Relaxed structures from a DFT study of CH4 adsorbed on Si-terminated HfSi(210) (axes b < c < a)

They can include metastable forms and reference structures, such as a clean host or a free molecule. Learned potentials proposed many of the starting structures, and made any amorphous part.

A slab (CH4Hf24Si24), relaxed in rev-vdW-DF2 with the first 20 atoms held:
53
Lattice="11.48 0 0 -4.7718 9.3161 0 0 0 22.5" pbc="T T F"
Si 0.788 1.233 6
Si 4.815 4.577 6
Si -1.598 5.891 6
Si 2.429 9.235 6
Hf 9.566 1.217 6.156
Hf 3.223 2.393 6.156
Hf 7.18 5.875 6.156
Hf 0.837 7.051 6.156
Hf 6.514 2.595 6.669
Hf 0.172 3.771 6.669
Hf 4.129 7.253 6.669
Hf -2.214 8.428 6.669
Si 4.923 0.411 6.825
Si 8.95 3.754 6.825
Si 2.537 5.069 6.825
Si 6.564 8.412 6.825
Si 2.329 3.303 8.543
Si 7.395 4.618 8.543
Si -0.057 7.961 8.543
Si 5.009 9.276 8.543
Hf 0.738 1.109 8.76
Hf 4.686 4.614 8.76
Hf -1.648 5.767 8.762
Hf 2.3 9.274 8.751
Hf 4.031 1.339 9.24
Hf 9.174 2.484 9.249
Hf 1.642 5.999 9.241
Hf 6.791 7.144 9.252
Si -2.309 8.416 9.349
Si 6.45 2.527 9.376
Si 0.077 3.759 9.35
Si 4.065 7.189 9.356
Hf 2.237 3.337 11.18
Hf 7.365 4.533 11.188
Hf -0.153 7.993 11.178
Hf 4.981 9.191 11.187
Si 2.556 7.985 11.335
Si -0.149 2.079 11.35
Si 4.946 3.322 11.36
Si -2.538 6.734 11.359
Hf 1.584 0.086 11.624
Hf -0.794 4.749 11.626
Hf 4.353 5.904 11.623
Hf 6.743 1.243 11.69
Si 3.969 1.192 12.042
Si 9.05 2.558 12.048
Si 1.606 5.854 12.06
Si 6.647 7.205 12.067
H 6.894 0.222 13.913
H 6.518 2.04 14.028
C 6.702 1.093 14.573
H 5.808 0.867 15.164
H 7.585 1.236 15.204

A slab (CH4Hf24Si24), relaxed in rev-vdW-DF2 with the first 20 atoms held:
53
Lattice="11.48 0 0 -4.7718 9.3161 0 0 0 22.5" pbc="T T F"
Si 0.788 1.233 6
Si 4.815 4.577 6
Si -1.598 5.891 6
Si 2.429 9.235 6
Hf 9.566 1.217 6.156
Hf 3.223 2.393 6.156
Hf 7.18 5.875 6.156
Hf 0.837 7.051 6.156
Hf 6.514 2.595 6.669
Hf 0.172 3.771 6.669
Hf 4.129 7.253 6.669
Hf -2.214 8.428 6.669
Si 4.923 0.411 6.825
Si 8.95 3.754 6.825
Si 2.537 5.069 6.825
Si 6.564 8.412 6.825
Si 2.329 3.303 8.543
Si 7.395 4.618 8.543
Si -0.057 7.961 8.543
Si 5.009 9.276 8.543
Hf 0.738 1.109 8.762
Hf 4.685 4.616 8.751
Hf -1.648 5.767 8.76
Hf 2.3 9.272 8.76
Hf 4.028 1.341 9.241
Hf 1.645 5.997 9.239
Hf 6.788 7.142 9.249
Hf 9.177 2.486 9.252
Si 0.077 3.758 9.349
Si 6.451 2.531 9.356
Si 4.064 7.185 9.376
Si -2.309 8.417 9.35
Hf 2.233 3.335 11.178
Hf 7.367 4.533 11.187
Hf -0.149 7.995 11.18
Hf 4.979 9.191 11.188
Si 4.942 3.326 11.335
Si -0.153 2.076 11.359
Si -2.535 6.737 11.35
Si 2.561 7.98 11.36
Hf 1.591 0.091 11.626
Hf 6.739 1.246 11.623
Hf -0.802 4.744 11.624
Hf 4.356 5.901 11.69
Si 1.582 5.85 12.042
Si 6.664 7.216 12.049
Si 3.991 1.196 12.06
Si 9.032 2.547 12.067
H 4.49 4.873 13.909
H 4.142 6.697 14.03
C 4.31 5.745 14.572
H 3.411 5.53 15.161
H 5.194 5.872 15.206

A slab (CH4Hf24Si24), relaxed in rev-vdW-DF2 with the first 20 atoms held:
53
Lattice="11.48 0 0 -4.7718 9.3161 0 0 0 22.5" pbc="T T F"
Si 0.788 1.233 6
Si 4.815 4.577 6
Si -1.598 5.891 6
Si 2.429 9.235 6
Hf 9.566 1.217 6.156
Hf 3.223 2.393 6.156
Hf 7.18 5.875 6.156
Hf 0.837 7.051 6.156
Hf 6.514 2.595 6.669
Hf 0.172 3.771 6.669
Hf 4.129 7.253 6.669
Hf -2.214 8.428 6.669
Si 4.923 0.411 6.825
Si 8.95 3.754 6.825
Si 2.537 5.069 6.825
Si 6.564 8.412 6.825
Si 2.329 3.303 8.543
Si 7.395 4.618 8.543
Si -0.057 7.961 8.543
Si 5.009 9.276 8.543
Hf 0.74 1.107 8.761
Hf 4.686 4.613 8.751
Hf -1.648 5.766 8.768
Hf 2.3 9.271 8.753
Hf 4.026 1.337 9.239
Hf 1.642 5.995 9.243
Hf 6.794 7.144 9.248
Hf 9.18 2.484 9.251
Si 6.452 2.527 9.353
Si 0.08 3.756 9.353
Si 4.064 7.185 9.353
Si -2.309 8.416 9.371
Hf 2.241 3.332 11.181
Hf 7.371 4.527 11.187
Hf -0.146 7.989 11.183
Hf 4.981 9.183 11.184
Si -0.149 2.069 11.338
Si 4.953 3.322 11.348
Si -2.535 6.732 11.363
Si 2.561 7.978 11.357
Hf 6.746 1.243 11.62
Hf -0.794 4.742 11.629
Hf 4.35 5.897 11.618
Hf 1.594 0.089 11.695
Si 4.011 1.194 12.044
Si 6.64 7.183 12.043
Si 9.042 2.542 12.066
Si 1.605 5.845 12.063
H 0.84 0.801 13.9
H -2.655 8.769 14.035
C 1.439 0.148 14.569
H 2.055 0.795 15.202
H -4.035 8.865 15.157

A slab (CH4Hf24Si24), relaxed in rev-vdW-DF2 with the first 20 atoms held:
53
Lattice="11.48 0 0 -4.7718 9.3161 0 0 0 22.5" pbc="T T F"
Si 0.788 1.233 6
Si 4.815 4.577 6
Si -1.598 5.891 6
Si 2.429 9.235 6
Hf 9.566 1.217 6.156
Hf 3.223 2.393 6.156
Hf 7.18 5.875 6.156
Hf 0.837 7.051 6.156
Hf 6.514 2.595 6.669
Hf 0.172 3.771 6.669
Hf 4.129 7.253 6.669
Hf -2.214 8.428 6.669
Si 4.923 0.411 6.825
Si 8.95 3.754 6.825
Si 2.537 5.069 6.825
Si 6.564 8.412 6.825
Si 2.329 3.303 8.543
Si 7.395 4.618 8.543
Si -0.057 7.961 8.543
Si 5.009 9.276 8.543
Hf 0.738 1.109 8.76
Hf 4.686 4.614 8.76
Hf -1.648 5.767 8.762
Hf 2.3 9.274 8.751
Hf 4.031 1.339 9.24
Hf 9.174 2.484 9.249
Hf 1.642 5.999 9.241
Hf 6.791 7.144 9.252
Si -2.309 8.416 9.349
Si 6.45 2.527 9.376
Si 0.077 3.759 9.35
Si 4.065 7.189 9.356
Hf 2.237 3.337 11.18
Hf 7.365 4.533 11.188
Hf -0.153 7.993 11.179
Hf 4.981 9.191 11.187
Si 2.556 7.985 11.336
Si -0.148 2.079 11.35
Si 4.947 3.322 11.359
Si -2.538 6.734 11.359
Hf 1.584 0.086 11.624
Hf -0.794 4.749 11.626
Hf 4.353 5.904 11.623
Hf 6.743 1.244 11.69
Si 3.969 1.192 12.042
Si 9.05 2.558 12.049
Si 1.606 5.854 12.06
Si 6.647 7.205 12.067
H 6.915 0.229 13.915
H 6.505 2.04 14.027
C 6.704 1.097 14.573
H 5.814 0.855 15.163
H 7.584 1.257 15.206
